Relaxed surfaces of RuTi11O24 (C222)

Miller indices refer to the conventional cell with roughly a = 5.4 Å, b = 16.1 Å, c = 9.6 Å. A slab's termination, or an adsorbate's site, needn't be the most stable one. Unless it was free, the lattice is the bulk crystal's, which may come from another functional.

A (131) slab with NH3 added as an adsorbate (3 H, 1 N, 72 O, 3 Ru and 33 Ti atoms, net moment 6 μB), relaxed in r2SCAN+U with the first 36 atoms held:
112
Lattice="10.963 0 0 -3.9569 10.704 0 0 0 24.1643" pbc="T T F"
O 4.048 1.502 6.128
O 2.733 5.04 6.134
O 8.227 5.075 6.145
O 1.418 8.641 6.128
O 9.523 1.505 6.155
O 6.902 8.606 6.157
O 1.244 0.451 6.749
O 5.439 4.047 6.748
O 6.705 0.515 6.834
O -0.077 4.016 6.761
O 4.108 7.516 6.839
O -1.392 7.595 6.769
Ti 0.095 2.054 6.943
Ti 5.58 2.087 6.943
Ti -1.209 5.636 6.945
Ti 4.253 5.598 6.942
Ti -2.536 9.189 6.943
Ru 3.019 9.219 6.87
O 0.618 6.301 7.532
O 4.771 9.866 7.498
Ti 2.962 1.09 7.554
Ti 8.413 1.133 7.623
O 1.923 2.728 7.555
O 7.435 2.761 7.555
Ti 1.627 4.648 7.589
Ti 7.135 4.668 7.605
O 6.126 6.302 7.579
Ti 0.322 8.227 7.639
Ti 5.818 8.168 7.626
O -0.706 9.879 7.554
O 10.207 1.737 8.488
O 4.727 1.793 8.461
O 3.386 5.281 8.474
O 8.902 5.311 8.487
O 2.037 8.833 8.458
O 7.571 8.878 8.488
O 2.596 0.961 9.578
O 8.125 0.962 9.59
O 1.291 4.539 9.63
O 6.811 4.529 9.594
O -0.012 8.08 9.596
O 5.48 8.126 9.595
Ru 4.323 1.596 10.446
Ti 2.944 5.149 10.438
Ti 1.662 8.705 10.423
Ti 9.803 1.595 10.457
O 9.492 3.503 10.541
O 3.991 3.553 10.508
Ti 8.477 5.153 10.457
O 2.703 7.069 10.515
O 8.171 7.068 10.518
Ti 7.161 8.722 10.463
O 1.396 10.6 10.479
O 6.864 10.646 10.524
O 6.057 2.232 11.046
O 4.767 5.82 11.047
O 3.44 9.368 11.044
Ti 7.108 0.548 11.104
Ti 1.637 0.596 11.103
O 0.585 2.243 11.103
Ti 5.765 4.205 11.107
O -0.738 5.803 11.102
Ti -1.011 7.729 11.142
Ti 4.47 7.723 11.116
O -2.046 9.366 11.067
Ti 0.299 4.16 11.202
O 3.297 1.19 12.004
O 8.755 1.195 11.984
O 1.97 4.788 12.025
O 7.43 4.778 11.992
O 0.634 8.344 11.989
O 6.122 8.336 11.996
O 1.213 0.404 13.087
O 6.654 0.424 13.056
O 5.333 3.979 13.058
O -1.475 7.585 13.085
O 4.001 7.568 13.064
O -0.183 3.988 13.154
Ti 8.394 1.063 13.994
O 8.106 2.993 14.034
Ti 7.058 4.634 14.01
O 6.733 6.541 14.046
Ti 5.711 8.182 14.036
O 5.425 10.101 14.041
Ti 2.873 1.041 14.088
O 2.6 2.921 14.08
Ru 1.557 4.621 14.069
O 1.231 6.593 14.089
Ti 0.224 8.204 14.053
O -0.023 10.124 14.083
Ti 0.265 0.067 14.559
Ti 5.772 0.102 14.566
Ti 4.443 3.633 14.56
Ti -2.387 7.236 14.579
Ti 3.086 7.247 14.562
Ti -1.092 3.645 14.722
O 4.637 1.7 14.802
O 10.114 1.665 14.758
O 3.29 5.26 14.796
O 8.757 5.297 14.793
O 7.431 8.821 14.802
O 1.994 8.854 14.786
O 7.278 0.699 15.435
O 5.95 4.202 15.435
O 4.595 7.769 15.448
O 1.747 0.61 15.481
O -0.904 7.804 15.469
O 0.51 4.228 15.563
H 8.402 2.507 16.784
N 9.077 3.269 16.802
H 8.609 4.081 17.188
H 9.83 3.011 17.429

A (131) slab with NH3 added as an adsorbate (3 H, 1 N, 72 O, 3 Ru and 33 Ti atoms, net moment 6 μB), relaxed in r2SCAN+U with the first 36 atoms held:
112
Lattice="10.963 0 0 -3.9569 10.704 0 0 0 24.1643" pbc="T T F"
O 0.648 4.29 6.128
O 1.922 0.666 6.155
O 7.426 0.71 6.175
O 6.086 4.276 6.182
O 4.766 7.824 6.178
O -0.733 7.851 6.163
O 4.755 1.737 6.79
O 10.229 1.742 6.781
O 3.403 5.305 6.808
O 8.903 5.315 6.787
O 2.115 8.89 6.797
O 7.564 8.869 6.777
Ti 0.402 0.131 6.95
Ti 5.895 0.138 6.976
Ti -0.921 3.706 6.982
Ti 4.573 3.673 6.983
Ti -2.24 7.277 6.965
Ti 3.228 7.302 6.985
Ti 3.03 1.095 7.625
Ti 8.526 1.108 7.625
O 2.743 2.97 7.56
O 8.244 3.04 7.573
Ru 1.714 4.681 7.628
Ti 7.197 4.689 7.632
O 6.889 6.59 7.584
O 1.382 6.65 7.583
Ti 5.875 8.245 7.628
Ti 0.37 8.25 7.634
O 0.119 10.165 7.566
O 5.57 10.162 7.577
O 1.257 0.44 8.499
O 6.752 0.473 8.511
O -0.075 4.015 8.508
O 5.431 4.003 8.519
O -1.39 7.609 8.507
O 4.105 7.601 8.517
O 3.35 1.202 9.598
O 8.847 1.236 9.649
O 2.056 4.817 9.63
O 7.52 4.79 9.623
O 0.71 8.374 9.648
O 6.201 8.375 9.623
Ti 1.68 0.614 10.467
Ti 7.212 0.58 10.483
O 0.667 2.271 10.549
O 6.133 2.252 10.544
Ti 0.371 4.183 10.494
Ti 5.839 4.218 10.488
O -0.661 5.832 10.528
Ti -0.941 7.753 10.482
Ti 4.529 7.768 10.488
O -1.979 9.39 10.54
O 4.845 5.847 10.55
O 3.522 9.404 10.563
O 9.577 3.535 11.11
O 4.077 3.573 11.095
Ti 8.534 5.18 11.145
O 2.784 7.112 11.1
O 8.238 7.09 11.081
Ti 7.224 8.74 11.14
O 1.475 10.623 11.125
O 6.936 10.671 11.111
Ru 4.401 1.61 11.15
Ti 9.869 1.613 11.213
Ti 3.055 5.193 11.151
Ti 1.711 8.739 11.201
O 2.698 0.975 12.015
O 8.199 0.987 12.045
O 1.383 4.588 12.018
O 6.884 4.558 12.026
O 0.073 8.121 12.041
O 5.558 8.15 12.034
O 4.829 1.815 13.083
O 3.484 5.335 13.11
O -1.983 5.371 13.098
O 7.674 8.879 13.093
O 10.29 1.778 13.161
O 2.142 8.851 13.185
Ti 3.077 1.137 14.038
O 2.042 2.779 14.034
Ti 1.766 4.698 14.038
Ti 8.597 1.213 14.068
O 7.573 2.817 14.098
Ti 7.288 4.719 14.075
O 6.259 6.347 14.083
O 0.773 6.363 14.12
Ti 5.974 8.217 14.054
Ti 0.503 8.295 14.106
O -0.548 9.929 14.096
O 4.92 9.923 14.182
Ti 5.702 2.125 14.596
Ti 4.384 5.643 14.614
Ti -1.07 5.702 14.593
Ti -2.385 9.227 14.589
Ru 3.17 9.284 14.721
O 1.374 0.472 14.798
O 6.817 0.564 14.77
Ti 0.262 2.122 14.754
O 0.037 4.089 14.797
O 5.556 4.082 14.835
O -1.257 7.642 14.841
O 4.237 7.563 14.783
O 4.167 1.594 15.457
O 9.654 1.564 15.529
O 2.887 5.042 15.486
O 8.399 5.13 15.485
O 7.074 8.667 15.469
O 1.578 8.707 15.559
N 1.117 2.467 16.827
H 1.898 3.12 16.796
H 1.455 1.611 17.25
H 0.401 2.86 17.426

A (131) slab with NH3 added as an adsorbate (3 H, 1 N, 72 O, 3 Ru and 33 Ti atoms, net moment 6 μB), relaxed in r2SCAN+U with the first 36 atoms held:
112
Lattice="10.963 0 0 -3.9569 10.704 0 0 0 24.1643" pbc="T T F"
O 4.048 1.502 6.128
O 2.733 5.04 6.134
O 8.227 5.075 6.145
O 1.418 8.641 6.128
O 9.523 1.505 6.155
O 6.902 8.606 6.157
O 1.244 0.451 6.749
O 5.439 4.047 6.748
O 6.705 0.515 6.834
O -0.077 4.016 6.761
O 4.108 7.516 6.839
O -1.392 7.595 6.769
Ti 0.095 2.054 6.943
Ti 5.58 2.087 6.943
Ti -1.209 5.636 6.945
Ti 4.253 5.598 6.942
Ti -2.536 9.189 6.943
Ru 3.019 9.219 6.87
O 0.618 6.301 7.532
O 4.771 9.866 7.498
Ti 2.962 1.09 7.554
Ti 8.413 1.133 7.623
O 1.923 2.728 7.555
O 7.435 2.761 7.555
Ti 1.627 4.648 7.589
Ti 7.135 4.668 7.605
O 6.126 6.302 7.579
Ti 0.322 8.227 7.639
Ti 5.818 8.168 7.626
O -0.706 9.879 7.554
O 10.207 1.737 8.488
O 4.727 1.793 8.461
O 3.386 5.281 8.474
O 8.902 5.311 8.487
O 2.037 8.833 8.458
O 7.571 8.878 8.488
O 2.633 0.999 9.61
O 8.128 0.955 9.592
O 1.274 4.545 9.626
O 6.823 4.537 9.596
O -0.005 8.061 9.575
O 5.474 8.114 9.625
Ru 4.323 1.605 10.426
Ti 2.97 5.148 10.424
Ti 1.671 8.712 10.41
Ti 9.794 1.587 10.467
O 4.041 3.562 10.471
Ti 8.5 5.164 10.46
O 8.182 7.083 10.495
Ti 7.126 8.725 10.456
O 1.39 10.61 10.484
O 6.861 10.651 10.534
O 9.492 3.501 10.571
O 2.687 7.05 10.58
O 6.069 2.22 11.007
O -2.04 9.396 11.033
O 3.437 9.363 11.029
Ti 7.108 0.546 11.114
O 0.566 2.237 11.138
Ti 5.786 4.206 11.11
O -0.727 5.804 11.138
O 4.762 5.812 11.117
Ti -1.033 7.756 11.11
Ti 1.636 0.601 11.162
Ti 0.313 4.161 11.205
Ti 4.459 7.721 11.221
O 0.59 8.446 11.943
O 8.75 1.181 11.997
O 2.02 4.615 11.961
O 7.462 4.816 11.99
O 6.149 8.333 12.018
O 3.256 1.272 12.059
O 5.48 3.825 13.026
O -1.5 7.635 13.042
O 1.212 0.394 13.097
O 6.652 0.391 13.062
O 4.025 7.678 13.145
O 0.013 4.081 13.332
O 1.37 6.651 13.63
Ti 8.402 1.011 14.023
Ti 7.1 4.656 13.995
Ru 1.812 4.828 13.989
Ti 0.27 8.216 13.953
Ti 2.899 1.07 14.085
O 8.144 2.972 14.067
O 6.749 6.545 14.057
Ti 5.694 8.165 14.056
O -0.053 10.119 14.072
O 5.45 10.08 14.07
O 2.595 3.047 14.319
O 3.677 5.351 14.422
Ti 4.54 3.631 14.527
Ti 0.292 0.047 14.585
Ti 5.765 0.074 14.578
Ti -2.35 7.246 14.556
O 10.125 1.636 14.743
Ti -1.119 3.614 14.682
O 8.797 5.299 14.714
O 4.645 1.669 14.784
Ti 3.095 7.222 14.764
O 1.947 8.821 14.844
O 7.482 8.815 14.827
O 7.279 0.63 15.437
O 5.995 4.214 15.423
O -0.772 7.674 15.388
O 1.772 0.636 15.483
O 4.62 7.783 15.533
N 1.785 5.752 15.865
H 0.843 5.991 16.166
O -0.503 3.795 16.397
H 2.186 5.15 16.578
H -0.309 3.013 16.921

A (131) slab with NH3 added as an adsorbate (3 H, 1 N, 72 O, 3 Ru and 33 Ti atoms, net moment 6 μB), relaxed in r2SCAN+U with the first 36 atoms held:
112
Lattice="10.963 0 0 -3.9569 10.704 0 0 0 24.1643" pbc="T T F"
O 4.048 1.502 6.128
O 2.733 5.04 6.134
O 8.227 5.075 6.145
O 1.418 8.641 6.128
O 9.523 1.505 6.155
O 6.902 8.606 6.157
O 1.244 0.451 6.749
O 5.439 4.047 6.748
O 6.705 0.515 6.834
O -0.077 4.016 6.761
O 4.108 7.516 6.839
O -1.392 7.595 6.769
Ti 0.095 2.054 6.943
Ti 5.58 2.087 6.943
Ti -1.209 5.636 6.945
Ti 4.253 5.598 6.942
Ti -2.536 9.189 6.943
Ru 3.019 9.219 6.87
O 0.618 6.301 7.532
O 4.771 9.866 7.498
Ti 2.962 1.09 7.554
Ti 8.413 1.133 7.623
O 1.923 2.728 7.555
O 7.435 2.761 7.555
Ti 1.627 4.648 7.589
Ti 7.135 4.668 7.605
O 6.126 6.302 7.579
Ti 0.322 8.227 7.639
Ti 5.818 8.168 7.626
O -0.706 9.879 7.554
O 10.207 1.737 8.488
O 4.727 1.793 8.461
O 3.386 5.281 8.474
O 8.902 5.311 8.487
O 2.037 8.833 8.458
O 7.571 8.878 8.488
O 2.598 0.958 9.576
O 8.127 0.953 9.597
O 1.298 4.544 9.599
O 6.808 4.535 9.6
O -0.012 8.083 9.588
O 5.471 8.12 9.621
Ru 4.324 1.593 10.444
Ti 2.98 5.161 10.436
Ti 1.666 8.708 10.416
Ti 9.799 1.585 10.467
O 9.494 3.504 10.519
O 4.005 3.553 10.499
Ti 8.472 5.161 10.464
O 2.707 7.071 10.533
O 8.161 7.068 10.517
Ti 7.13 8.715 10.463
O 1.403 10.601 10.481
O 6.857 10.641 10.526
O 6.064 2.231 11.042
Ti 1.635 0.587 11.099
Ti 7.118 0.552 11.119
O 0.585 2.241 11.084
Ti 0.297 4.159 11.111
Ti 5.778 4.195 11.119
O -0.737 5.807 11.081
O 4.764 5.815 11.079
Ti -1.025 7.738 11.127
O -2.05 9.367 11.064
O 3.437 9.368 11.076
Ti 4.46 7.726 11.198
O 3.291 1.188 11.999
O 8.762 1.206 12.001
O 1.97 4.763 11.992
O 7.443 4.773 12.006
O 6.131 8.341 12.02
O 0.618 8.357 11.973
O 1.19 0.415 13.089
O 6.654 0.455 13.065
O 5.36 3.946 13.062
O -0.189 3.987 13.09
O -1.483 7.569 13.075
O 4.016 7.567 13.131
Ru 1.578 4.627 14.007
Ti 7.049 4.634 14.05
O 1.253 6.597 14.002
Ti 0.237 8.193 14
Ti 2.86 1.028 14.08
Ti 8.379 1.06 14.05
O 2.591 2.91 14.062
O 8.104 2.992 14.09
O 6.747 6.535 14.08
Ti 5.695 8.171 14.062
O -0.039 10.116 14.055
O 5.428 10.111 14.08
Ti 4.441 3.607 14.548
Ti 0.259 0.069 14.572
Ti 5.749 0.101 14.555
Ti -1.048 3.664 14.598
Ti -2.371 7.237 14.587
O 3.299 5.228 14.741
Ti 3.06 7.246 14.715
O 4.62 1.685 14.812
O 10.111 1.701 14.801
O 8.78 5.274 14.816
O 7.456 8.825 14.799
O 1.978 8.865 14.769
O 7.255 0.647 15.447
O 5.914 4.214 15.446
O 1.751 0.605 15.483
O 0.5 4.266 15.517
O -0.861 7.776 15.453
O 4.63 7.777 15.505
H 1.55 6.007 16.69
N 2.186 6.8 16.756
H 1.655 7.583 17.122
H 2.916 6.572 17.421

A (131) slab with NH3 added as an adsorbate (3 H, 1 N, 72 O, 3 Ru and 33 Ti atoms, net moment 6 μB), relaxed in r2SCAN+U with the first 36 atoms held:
112
Lattice="10.963 0 0 -3.9569 10.704 0 0 0 24.1643" pbc="T T F"
O 4.048 1.502 6.128
O 2.733 5.04 6.134
O 8.227 5.075 6.145
O 1.418 8.641 6.128
O 9.523 1.505 6.155
O 6.902 8.606 6.157
O 1.244 0.451 6.749
O 5.439 4.047 6.748
O 6.705 0.515 6.834
O -0.077 4.016 6.761
O 4.108 7.516 6.839
O -1.392 7.595 6.769
Ti 0.095 2.054 6.943
Ti 5.58 2.087 6.943
Ti -1.209 5.636 6.945
Ti 4.253 5.598 6.942
Ti -2.536 9.189 6.943
Ru 3.019 9.219 6.87
O 0.618 6.301 7.532
O 4.771 9.866 7.498
Ti 2.962 1.09 7.554
Ti 8.413 1.133 7.623
O 1.923 2.728 7.555
O 7.435 2.761 7.555
Ti 1.627 4.648 7.589
Ti 7.135 4.668 7.605
O 6.126 6.302 7.579
Ti 0.322 8.227 7.639
Ti 5.818 8.168 7.626
O -0.706 9.879 7.554
O 10.207 1.737 8.488
O 4.727 1.793 8.461
O 3.386 5.281 8.474
O 8.902 5.311 8.487
O 2.037 8.833 8.458
O 7.571 8.878 8.488
O 2.597 0.951 9.578
O 8.128 0.96 9.593
O 1.297 4.548 9.605
O 6.808 4.535 9.593
O -0.022 8.083 9.617
O 5.481 8.123 9.593
Ru 4.325 1.592 10.445
Ti 2.973 5.163 10.443
Ti 1.631 8.702 10.419
Ti 9.8 1.588 10.463
O 3.998 3.549 10.5
O 9.503 3.509 10.518
Ti 8.48 5.164 10.454
O 2.701 7.075 10.51
O 8.165 7.066 10.539
Ti 7.166 8.721 10.46
O 1.396 10.599 10.485
O 6.865 10.644 10.525
O 6.062 2.231 11.043
O 3.441 9.373 11.044
Ti 7.119 0.546 11.114
Ti 1.638 0.597 11.105
O 0.592 2.245 11.08
Ti 0.307 4.161 11.127
Ti 5.77 4.191 11.104
O -0.739 5.805 11.105
O 4.763 5.819 11.054
Ti 4.458 7.738 11.109
O -2.05 9.364 11.095
Ti -1.02 7.728 11.222
O 3.3 1.187 12.005
O 8.757 1.209 11.991
O 1.971 4.792 12.006
O 7.441 4.752 11.988
O 0.635 8.349 12.007
O 6.115 8.35 11.989
O 1.198 0.447 13.09
O 6.654 0.43 13.063
O -0.169 3.967 13.091
O 5.344 3.964 13.058
O 4.001 7.586 13.055
O -1.467 7.566 13.155
Ti 8.366 1.06 14.037
Ti 7.067 4.649 13.993
O 6.77 6.55 14.002
Ti 5.741 8.194 14.001
O 5.428 10.119 14.043
Ti 2.876 1.046 14.089
O 2.617 2.933 14.073
O 8.094 2.981 14.064
Ru 1.574 4.632 14.052
O 1.248 6.597 14.091
Ti 0.192 8.188 14.069
O -0.038 10.118 14.096
Ti 0.259 0.096 14.564
Ti 5.756 0.085 14.563
Ti -1.048 3.643 14.586
Ti 4.456 3.636 14.565
Ti 3.098 7.272 14.56
O 4.643 1.705 14.804
O 10.1 1.696 14.808
O 8.788 5.249 14.788
O 3.286 5.266 14.786
Ti -2.407 7.213 14.754
O 1.999 8.854 14.793
O 7.434 8.854 14.783
O 7.258 0.655 15.446
O 5.939 4.286 15.435
O 4.641 7.747 15.432
O 1.752 0.622 15.482
O 0.486 4.221 15.523
O -0.868 7.805 15.533
H 6.959 6.044 16.707
N 7.626 6.811 16.777
H 7.12 7.615 17.132
H 8.331 6.554 17.459

A (131) slab with NH3 added as an adsorbate (3 H, 1 N, 72 O, 3 Ru and 33 Ti atoms, net moment 6 μB), relaxed in r2SCAN+U with the first 36 atoms held:
112
Lattice="10.963 0 0 -3.9569 10.704 0 0 0 24.1643" pbc="T T F"
O 0.648 4.29 6.128
O 1.922 0.666 6.155
O 7.426 0.71 6.175
O 6.086 4.276 6.182
O 4.766 7.824 6.178
O -0.733 7.851 6.163
O 4.755 1.737 6.79
O 10.229 1.742 6.781
O 3.403 5.305 6.808
O 8.903 5.315 6.787
O 2.115 8.89 6.797
O 7.564 8.869 6.777
Ti 0.402 0.131 6.95
Ti 5.895 0.138 6.976
Ti -0.921 3.706 6.982
Ti 4.573 3.673 6.983
Ti -2.24 7.277 6.965
Ti 3.228 7.302 6.985
Ti 3.03 1.095 7.625
Ti 8.526 1.108 7.625
O 2.743 2.97 7.56
O 8.244 3.04 7.573
Ru 1.714 4.681 7.628
Ti 7.197 4.689 7.632
O 6.889 6.59 7.584
O 1.382 6.65 7.583
Ti 5.875 8.245 7.628
Ti 0.37 8.25 7.634
O 0.119 10.165 7.566
O 5.57 10.162 7.577
O 1.257 0.44 8.499
O 6.752 0.473 8.511
O -0.075 4.015 8.508
O 5.431 4.003 8.519
O -1.39 7.609 8.507
O 4.105 7.601 8.517
O 3.355 1.206 9.61
O 8.841 1.232 9.616
O 2.056 4.822 9.642
O 7.518 4.791 9.618
O 6.201 8.373 9.614
O 0.714 8.37 9.672
Ti 1.687 0.61 10.483
Ti 7.178 0.563 10.474
O 0.669 2.273 10.527
O 6.125 2.253 10.545
Ti 0.378 4.195 10.506
Ti 5.838 4.218 10.485
O -0.649 5.838 10.534
O 4.836 5.842 10.549
Ti -0.905 7.765 10.476
Ti 4.524 7.76 10.477
O -1.968 9.392 10.54
O 3.524 9.402 10.575
Ti 9.867 1.618 11.119
O 9.575 3.538 11.079
O 4.074 3.573 11.109
Ti 8.537 5.192 11.135
O 2.789 7.11 11.128
O 8.237 7.089 11.071
Ti 7.238 8.731 11.121
O 1.478 10.625 11.135
O 6.935 10.669 11.087
Ru 4.393 1.614 11.165
Ti 3.048 5.186 11.176
Ti 1.729 8.732 11.301
O 2.681 0.977 12.041
O 8.205 1.009 12.011
O 1.381 4.574 12.042
O 6.89 4.565 12.017
O 5.574 8.133 12.015
O 0.057 8.114 12.073
O -0.662 1.793 13.083
O 4.827 1.816 13.096
O 3.484 5.325 13.133
O -1.965 5.36 13.093
O -3.28 8.886 13.084
O 2.144 8.872 13.205
Ti 8.554 1.179 13.996
Ti 5.958 8.227 14.002
Ti 3.091 1.133 14.079
O 2.063 2.784 14.108
O 7.58 2.813 14.056
Ti 1.785 4.704 14.104
Ti 7.295 4.722 14.056
O 6.266 6.352 14.054
Ti 0.53 8.304 14.11
O -0.55 9.927 14.139
O 4.889 9.909 14.057
O 0.78 6.362 14.163
Ti 0.222 2.103 14.594
Ti 5.713 2.139 14.602
Ti 4.406 5.649 14.623
Ti -1.068 5.7 14.598
Ti -2.397 9.222 14.594
O 1.362 0.492 14.803
O 6.847 0.587 14.808
O 0.041 4.06 14.82
O 5.573 4.086 14.845
O -1.274 7.637 14.834
O 4.272 7.562 14.83
Ru 3.205 9.286 14.879
O 9.677 1.508 15.459
O 4.212 1.571 15.475
O 2.912 5.091 15.513
O 8.393 5.128 15.476
O 7.027 8.705 15.458
O 1.582 8.702 15.612
N 4.151 9.653 16.728
H 4.965 9.048 16.826
H 4.481 10.617 16.764
H 3.508 9.484 17.494

A (131) slab (72 O, 3 Ru and 33 Ti atoms, net moment 6 μB), relaxed in r2SCAN+U with the first 36 atoms held:
108
Lattice="10.963 0 0 -3.9569 10.704 0 0 0 24.1643" pbc="T T F"
O 0.648 4.29 6.128
O 1.922 0.666 6.155
O 7.426 0.71 6.175
O 6.086 4.276 6.182
O 4.766 7.824 6.178
O -0.733 7.851 6.163
O 4.755 1.737 6.79
O 10.229 1.742 6.781
O 3.403 5.305 6.808
O 8.903 5.315 6.787
O 2.115 8.89 6.797
O 7.564 8.869 6.777
Ti 0.402 0.131 6.95
Ti 5.895 0.138 6.976
Ti -0.921 3.706 6.982
Ti 4.573 3.673 6.983
Ti -2.24 7.277 6.965
Ti 3.228 7.302 6.985
Ti 3.03 1.095 7.625
Ti 8.526 1.108 7.625
O 2.743 2.97 7.56
O 8.244 3.04 7.573
Ru 1.714 4.681 7.628
Ti 7.197 4.689 7.632
O 6.889 6.59 7.584
O 1.382 6.65 7.583
Ti 5.875 8.245 7.628
Ti 0.37 8.25 7.634
O 0.119 10.165 7.566
O 5.57 10.162 7.577
O 1.257 0.44 8.499
O 6.752 0.473 8.511
O -0.075 4.015 8.508
O 5.431 4.003 8.519
O -1.39 7.609 8.507
O 4.105 7.601 8.517
O 3.355 1.203 9.606
O 8.838 1.234 9.625
O 2.055 4.82 9.639
O 7.519 4.794 9.621
O 6.204 8.368 9.622
O 0.713 8.374 9.653
Ti 1.688 0.613 10.479
Ti 7.187 0.57 10.486
O 0.666 2.271 10.53
O 6.13 2.253 10.55
Ti 0.38 4.191 10.503
Ti 5.84 4.22 10.487
O -0.655 5.835 10.533
Ti -0.939 7.754 10.485
Ti 4.532 7.761 10.487
O -1.972 9.392 10.543
O 4.842 5.846 10.555
O 3.52 9.401 10.563
Ti 9.864 1.614 11.137
O 9.574 3.535 11.088
O 4.075 3.573 11.099
Ti 8.536 5.18 11.146
O 2.786 7.109 11.112
O 8.242 7.092 11.089
Ti 7.225 8.742 11.139
O 1.477 10.625 11.136
O 6.933 10.669 11.086
Ru 4.395 1.615 11.162
Ti 3.049 5.187 11.172
Ti 1.713 8.728 11.211
O 2.685 0.983 12.031
O 8.21 0.991 12.026
O 1.383 4.575 12.033
O 6.889 4.564 12.022
O 0.074 8.119 12.048
O 5.565 8.152 12.029
O -0.655 1.783 13.092
O 4.828 1.824 13.093
O 3.49 5.325 13.124
O -1.962 5.353 13.1
O -3.285 8.906 13.095
O 2.141 8.853 13.188
Ti 8.578 1.201 14.047
Ti 5.985 8.226 14.05
Ti 3.1 1.141 14.077
O 2.077 2.791 14.095
O 7.588 2.818 14.08
Ti 1.793 4.709 14.097
Ti 7.299 4.726 14.073
O 0.78 6.36 14.142
O 6.278 6.356 14.075
Ti 0.5 8.292 14.114
O -0.545 9.933 14.115
O 4.926 9.925 14.16
Ti 0.243 2.113 14.599
Ti 5.717 2.138 14.601
Ti -1.06 5.69 14.604
Ti 4.406 5.654 14.619
Ti -2.385 9.24 14.6
Ru 3.177 9.278 14.723
O 1.372 0.5 14.807
O 6.836 0.567 14.755
O 0.054 4.066 14.815
O 5.57 4.087 14.831
O -1.262 7.639 14.823
O 4.249 7.572 14.771
O 4.216 1.569 15.47
O 9.694 1.574 15.467
O 2.913 5.101 15.504
O 8.401 5.133 15.484
O 7.076 8.673 15.468
O 1.588 8.71 15.559
